Relaxed structures from a DFT study of a neutral In atom on Si's site in clean Si(001)-2×1, strained by −1.5% in its plane

They can include metastable forms and reference structures, such as a clean host or a free molecule. Learned potentials proposed many of the starting structures, and made any amorphous part.

A slab (H32InSi223, net moment 1 μB), relaxed in r2SCAN+rVV10 with the first 64 atoms held:
256
Lattice="15.1441 0 0 0 15.1441 0 0 0 32.5" pbc="T T F"
H 1.122 1.893 6
H 2.664 1.893 6
H 4.908 1.893 6
H 6.45 1.893 6
H 8.694 1.893 6
H 10.236 1.893 6
H 12.48 1.893 6
H 14.022 1.893 6
H 1.122 5.679 6
H 2.664 5.679 6
H 4.908 5.679 6
H 6.45 5.679 6
H 8.694 5.679 6
H 10.236 5.679 6
H 12.48 5.679 6
H 14.022 5.679 6
H 1.122 9.465 6
H 2.664 9.465 6
H 4.908 9.465 6
H 6.45 9.465 6
H 8.694 9.465 6
H 10.236 9.465 6
H 12.48 9.465 6
H 14.022 9.465 6
H 1.122 13.251 6
H 2.664 13.251 6
H 4.908 13.251 6
H 6.45 13.251 6
H 8.694 13.251 6
H 10.236 13.251 6
H 12.48 13.251 6
H 14.022 13.251 6
Si 0 1.893 6.98
Si 3.786 1.893 6.98
Si 7.572 1.893 6.98
Si 11.358 1.893 6.98
Si 0 5.679 6.98
Si 3.786 5.679 6.98
Si 7.572 5.679 6.98
Si 11.358 5.679 6.98
Si 0 9.465 6.98
Si 3.786 9.465 6.98
Si 7.572 9.465 6.98
Si 11.358 9.465 6.98
Si 0 13.251 6.98
Si 3.786 13.251 6.98
Si 7.572 13.251 6.98
Si 11.358 13.251 6.98
Si 0 0 8.354
Si 3.786 0 8.354
Si 7.572 0 8.354
Si 11.358 0 8.354
Si 0 3.786 8.354
Si 3.786 3.786 8.354
Si 7.572 3.786 8.354
Si 11.358 3.786 8.354
Si 0 7.572 8.354
Si 3.786 7.572 8.354
Si 7.572 7.572 8.354
Si 11.358 7.572 8.354
Si 0 11.358 8.354
Si 3.786 11.358 8.354
Si 7.572 11.358 8.354
Si 11.358 11.358 8.354
Si 5.68 -0.001 9.731
Si 9.464 -0.001 9.724
Si 1.892 3.785 9.722
Si 5.679 3.786 9.731
Si 9.465 3.785 9.723
Si 13.252 3.784 9.73
Si 1.893 7.573 9.722
Si 5.679 7.573 9.731
Si 9.465 7.572 9.724
Si 13.253 7.572 9.73
Si 1.89 11.365 9.719
Si 5.68 11.359 9.731
Si 9.464 11.359 9.724
Si 13.253 11.362 9.727
Si 1.892 15.14 9.721
Si 13.254 15.137 9.727
Si 1.888 1.888 11.087
Si 5.68 1.892 11.109
Si 9.465 1.891 11.095
Si 13.261 1.883 11.097
Si 1.891 5.679 11.092
Si 5.678 5.679 11.107
Si 9.466 5.678 11.094
Si 13.254 5.678 11.106
Si 1.882 9.475 11.082
Si 5.677 9.467 11.108
Si 9.463 9.466 11.095
Si 13.258 9.471 11.099
Si 13.249 13.25 11.113
Si 1.892 13.252 11.098
Si 5.678 13.252 11.112
Si 9.463 13.251 11.099
Si 0.01 1.888 12.477
Si 3.77 1.885 12.464
Si 7.58 1.896 12.48
Si 11.364 1.875 12.457
Si 0.009 5.676 12.478
Si 3.775 5.681 12.474
Si 7.58 5.679 12.474
Si 11.354 5.676 12.471
Si 0.007 9.463 12.477
Si 3.762 9.484 12.455
Si 7.578 9.462 12.479
Si 11.361 9.476 12.459
Si 0.007 13.249 12.48
Si 11.346 13.249 12.483
Si 3.778 13.255 12.482
Si 7.578 13.251 12.483
Si 3.767 3.775 13.834
Si 11.371 3.763 13.821
Si 3.742 7.597 13.818
Si 11.355 7.588 13.823
Si 3.768 0.004 13.857
Si 7.578 0.004 13.859
Si 11.338 0 13.857
Si 0.023 3.781 13.853
Si 7.592 3.791 13.857
Si 0.008 7.569 13.854
Si 7.579 7.568 13.854
Si 0.014 11.355 13.855
Si 3.773 11.36 13.855
Si 7.585 11.355 13.857
Si 11.344 11.354 13.857
Si 0.008 15.141 13.856
Si 5.672 0.012 15.211
Si 5.668 3.786 15.182
Si 9.506 3.768 15.216
Si 13.261 3.779 15.198
Si 5.637 7.597 15.158
Si 9.488 7.576 15.219
Si 13.244 7.563 15.2
Si 5.68 11.36 15.209
Si 13.253 11.352 15.205
Si 13.244 15.138 15.206
Si 9.456 0.003 15.263
Si 1.902 3.783 15.257
Si 1.887 7.565 15.258
Si 9.463 11.348 15.262
Si 1.895 11.355 15.259
Si 1.886 15.141 15.26
Si 5.545 5.709 16.475
Si 9.592 5.672 16.547
Si 1.893 1.891 16.645
Si 5.677 1.912 16.579
Si 9.461 1.904 16.648
Si 13.25 1.889 16.568
Si 13.277 5.669 16.569
Si 9.459 9.445 16.643
Si 1.888 9.458 16.642
Si 5.665 9.461 16.568
Si 13.247 9.456 16.566
Si 1.889 13.247 16.647
Si 9.458 13.248 16.646
Si 13.247 13.245 16.572
Si 5.673 13.258 16.573
Si 1.879 5.672 16.653
Si 3.821 1.891 17.989
Si 7.531 1.892 17.994
Si 11.395 1.885 17.98
Si 15.105 1.887 17.982
Si 3.799 5.675 17.984
In 7.543 5.659 17.981
Si 11.431 5.661 17.967
Si 15.109 5.665 17.989
Si 3.816 9.459 17.987
Si 7.523 9.467 17.98
Si 11.39 9.451 17.977
Si 15.1 9.455 17.981
Si 3.82 13.249 17.989
Si 11.39 13.242 17.984
Si 15.102 13.242 17.987
Si 7.527 13.253 17.987
Si 11.433 7.556 19.348
Si 3.824 3.781 19.367
Si 11.38 3.775 19.359
Si 15.057 3.772 19.368
Si 3.861 7.567 19.365
Si 15.105 7.562 19.357
Si 11.383 11.343 19.352
Si 15.054 11.344 19.359
Si 3.809 11.353 19.36
Si 7.471 11.361 19.364
Si 3.864 15.143 19.366
Si 7.532 15.142 19.372
Si 11.437 15.138 19.356
Si 15.108 15.14 19.358
Si 7.474 3.663 19.522
Si 7.51 7.712 19.51
Si 1.916 0 20.623
Si 9.494 0.005 20.62
Si 1.866 3.777 20.623
Si 1.913 7.571 20.624
Si 9.51 7.564 20.648
Si 9.426 11.338 20.61
Si 1.856 11.351 20.622
Si 9.455 3.735 20.671
Si 13.208 3.763 20.847
Si 13.272 7.553 20.839
Si 13.208 11.338 20.84
Si 13.276 15.133 20.841
Si 5.609 3.74 20.915
Si 5.664 7.587 20.908
Si 5.631 11.344 20.856
Si 5.699 15.141 20.861
Si 9.457 13.242 21.947
Si 1.894 1.888 21.986
Si 9.496 1.86 22.038
Si 1.886 5.674 21.97
Si 9.455 5.662 21.987
Si 1.884 9.462 21.982
Si 9.465 9.474 22.008
Si 1.879 13.247 21.968
Si 13.24 13.234 22.244
Si 5.646 1.857 22.328
Si 13.242 1.871 22.271
Si 5.663 5.664 22.293
Si 13.24 5.659 22.255
Si 13.243 9.443 22.256
Si 5.631 9.476 22.315
Si 5.658 13.241 22.269
Si 0.093 1.994 23.527
Si 7.666 5.545 23.544
Si 0.089 5.555 23.518
Si 11.25 5.74 23.526
Si 3.66 5.768 23.541
Si 7.653 9.548 23.54
Si 0.086 9.569 23.527
Si 0.081 13.129 23.513
Si 7.671 13.127 23.504
Si 3.656 13.341 23.534
Si 11.241 13.318 23.495
Si 3.656 1.737 23.583
Si 11.283 1.716 23.592
Si 7.667 1.98 23.562
Si 3.648 9.345 23.575
Si 11.277 9.3 23.563
Si 10.38 3.727 24.293
Si 2.77 3.758 24.287
Si 8.558 7.549 24.281
Si 0.967 7.561 24.273
Si 2.745 11.347 24.292
Si 10.38 11.304 24.259
Si 0.964 15.128 24.278
Si 8.573 15.12 24.282
Si 0.555 3.778 25.024
Si 8.164 3.766 25.043
Si 3.17 7.544 25.046
Si 10.772 7.517 25.032
Si 8.163 11.347 25
Si 0.53 11.357 25.029
Si 3.162 15.098 25.061
Si 10.782 15.056 25.055

A slab (H32InSi223, net moment 1 μB), relaxed in r2SCAN+rVV10 with the first 64 atoms held:
256
Lattice="15.1441 0 0 0 15.1441 0 0 0 32.5" pbc="T T F"
H 1.122 1.893 6
H 2.664 1.893 6
H 4.908 1.893 6
H 6.45 1.893 6
H 8.694 1.893 6
H 10.236 1.893 6
H 12.48 1.893 6
H 14.022 1.893 6
H 1.122 5.679 6
H 2.664 5.679 6
H 4.908 5.679 6
H 6.45 5.679 6
H 8.694 5.679 6
H 10.236 5.679 6
H 12.48 5.679 6
H 14.022 5.679 6
H 1.122 9.465 6
H 2.664 9.465 6
H 4.908 9.465 6
H 6.45 9.465 6
H 8.694 9.465 6
H 10.236 9.465 6
H 12.48 9.465 6
H 14.022 9.465 6
H 1.122 13.251 6
H 2.664 13.251 6
H 4.908 13.251 6
H 6.45 13.251 6
H 8.694 13.251 6
H 10.236 13.251 6
H 12.48 13.251 6
H 14.022 13.251 6
Si 0 1.893 6.98
Si 3.786 1.893 6.98
Si 7.572 1.893 6.98
Si 11.358 1.893 6.98
Si 0 5.679 6.98
Si 3.786 5.679 6.98
Si 7.572 5.679 6.98
Si 11.358 5.679 6.98
Si 0 9.465 6.98
Si 3.786 9.465 6.98
Si 7.572 9.465 6.98
Si 11.358 9.465 6.98
Si 0 13.251 6.98
Si 3.786 13.251 6.98
Si 7.572 13.251 6.98
Si 11.358 13.251 6.98
Si 0 0 8.354
Si 3.786 0 8.354
Si 7.572 0 8.354
Si 11.358 0 8.354
Si 0 3.786 8.354
Si 3.786 3.786 8.354
Si 7.572 3.786 8.354
Si 11.358 3.786 8.354
Si 0 7.572 8.354
Si 3.786 7.572 8.354
Si 7.572 7.572 8.354
Si 11.358 7.572 8.354
Si 0 11.358 8.354
Si 3.786 11.358 8.354
Si 7.572 11.358 8.354
Si 11.358 11.358 8.354
Si 1.893 0.003 9.726
Si 5.68 0.005 9.735
Si 13.252 -0.001 9.734
Si 1.894 3.791 9.728
Si 5.67 3.778 9.719
Si 9.477 3.764 9.706
Si 13.251 3.788 9.735
Si 1.893 7.574 9.728
Si 5.679 7.575 9.729
Si 9.466 7.568 9.722
Si 13.251 7.572 9.736
Si 1.892 11.359 9.727
Si 5.667 11.38 9.714
Si 9.473 11.365 9.713
Si 13.25 11.355 9.736
Si 9.465 15.139 9.727
Si 1.895 1.897 11.099
Si 5.682 1.898 11.119
Si 9.468 1.888 11.105
Si 13.254 1.893 11.113
Si 9.495 5.649 11.065
Si 1.9 5.683 11.105
Si 5.668 5.666 11.09
Si 13.254 5.68 11.118
Si 1.888 9.468 11.102
Si 5.647 9.493 11.079
Si 9.476 9.474 11.081
Si 13.243 9.463 11.119
Si 9.464 13.246 11.107
Si 1.892 13.254 11.099
Si 5.678 13.256 11.119
Si 13.251 13.25 11.113
Si 7.597 5.569 12.365
Si 7.557 9.583 12.368
Si 0.01 1.895 12.484
Si 3.779 1.9 12.486
Si 7.584 1.883 12.49
Si 11.355 1.892 12.486
Si 0.013 5.682 12.487
Si 3.786 5.69 12.491
Si 11.353 5.68 12.49
Si 0.002 9.465 12.487
Si 3.771 9.471 12.488
Si 11.341 9.457 12.495
Si 11.352 13.248 12.486
Si 0.007 13.252 12.485
Si 3.775 13.257 12.486
Si 7.578 13.26 12.491
Si 0.011 0.002 13.861
Si 3.769 0.007 13.863
Si 7.583 0 13.874
Si 11.344 -0.001 13.862
Si 0.022 3.788 13.862
Si 3.781 3.794 13.862
Si 7.599 3.781 13.864
Si 11.357 3.785 13.863
Si 0.009 7.574 13.865
Si 3.737 7.583 13.875
In 7.592 7.568 13.905
Si 11.368 7.567 13.882
Si 0.015 11.359 13.862
Si 3.772 11.365 13.863
Si 7.584 11.364 13.87
Si 11.349 11.355 13.863
Si 5.672 0.01 15.217
Si 13.249 0.001 15.214
Si 5.689 3.809 15.21
Si 13.263 3.787 15.215
Si 13.265 7.571 15.217
Si 5.676 11.36 15.217
Si 13.256 11.358 15.215
Si 1.889 0.005 15.267
Si 1.902 3.792 15.267
Si 9.481 3.794 15.269
Si 1.869 7.579 15.27
Si 5.536 7.606 15.325
Si 9.472 11.342 15.268
Si 1.894 11.363 15.268
Si 9.466 15.141 15.27
Si 9.598 7.556 15.391
Si 5.682 1.91 16.578
Si 13.256 1.894 16.581
Si 5.665 5.682 16.61
Si 13.259 5.678 16.585
Si 5.64 9.499 16.635
Si 13.25 9.467 16.585
Si 5.677 13.257 16.582
Si 13.253 13.252 16.58
Si 1.896 1.899 16.654
Si 9.472 1.896 16.654
Si 1.901 5.684 16.657
Si 9.515 5.653 16.711
Si 1.892 9.473 16.66
Si 9.496 9.475 16.697
Si 9.467 13.242 16.653
Si 1.893 13.256 16.655
Si 3.827 1.902 17.995
Si 7.539 1.902 17.99
Si 11.404 1.892 17.997
Si 15.111 1.897 17.995
Si 3.818 5.671 18.021
Si 7.544 5.686 17.995
Si 11.432 5.651 18.038
Si 15.114 5.679 17.997
Si 3.798 9.5 18.039
Si 7.535 9.469 17.997
Si 11.416 9.484 18.029
Si 15.105 9.473 17.998
Si 11.399 13.25 17.996
Si 3.822 13.258 17.997
Si 7.535 13.252 17.991
Si 15.106 13.255 17.995
Si 3.871 0.008 19.371
Si 7.542 0.005 19.363
Si 11.446 -0.001 19.371
Si 15.114 0.004 19.37
Si 3.814 3.781 19.389
Si 7.495 3.792 19.371
Si 11.418 3.766 19.401
Si 15.067 3.787 19.377
Si 3.87 7.579 19.378
Si 7.543 7.577 19.374
Si 11.453 7.571 19.381
Si 15.115 7.576 19.369
Si 3.802 11.386 19.403
Si 7.49 11.362 19.374
Si 11.408 11.374 19.395
Si 15.061 11.366 19.376
Si 1.923 0.007 20.631
Si 9.496 0.004 20.624
Si 1.862 3.786 20.644
Si 9.444 3.787 20.63
Si 1.922 7.578 20.634
Si 9.5 7.576 20.63
Si 9.439 11.365 20.632
Si 1.851 11.379 20.653
Si 5.715 0.005 20.853
Si 13.288 0.003 20.861
Si 5.654 3.789 20.859
Si 13.239 3.775 20.881
Si 5.714 7.578 20.859
Si 13.292 7.574 20.865
Si 5.65 11.366 20.863
Si 13.232 11.37 20.877
Si 1.894 1.894 21.991
Si 9.469 1.894 21.981
Si 1.895 5.686 21.987
Si 9.471 5.682 21.981
Si 1.893 9.472 21.985
Si 9.47 9.47 21.981
Si 1.886 13.27 22.001
Si 9.468 13.259 21.982
Si 5.685 1.896 22.271
Si 13.265 1.885 22.29
Si 5.684 5.684 22.273
Si 13.261 5.68 22.281
Si 5.683 9.471 22.275
Si 13.259 9.468 22.279
Si 5.685 13.259 22.275
Si 13.261 13.262 22.288
Si 3.691 1.785 23.537
Si 11.259 1.782 23.538
Si 7.679 2.005 23.535
Si 0.109 5.568 23.547
Si 7.679 5.568 23.535
Si 3.69 5.799 23.537
Si 11.261 5.794 23.537
Si 3.687 9.361 23.536
Si 11.261 9.356 23.537
Si 0.107 9.576 23.545
Si 7.68 9.579 23.535
Si 7.678 13.143 23.539
Si 3.691 13.374 23.542
Si 11.258 13.371 23.538
Si 0.112 1.997 23.554
Si 0.103 13.15 23.564
Si 1.008 0 24.306
Si 8.571 0.002 24.281
Si 2.804 3.792 24.279
Si 10.369 3.789 24.276
Si 0.999 7.572 24.289
Si 8.571 7.573 24.276
Si 2.797 11.367 24.277
Si 10.375 11.362 24.28
Si 3.227 0.008 25.047
Si 10.78 0.004 25.039
Si 0.596 3.786 25.04
Si 8.158 3.787 25.031
Si 3.213 7.58 25.036
Si 10.781 7.575 25.034
Si 0.589 11.357 25.041
Si 8.162 11.36 25.031
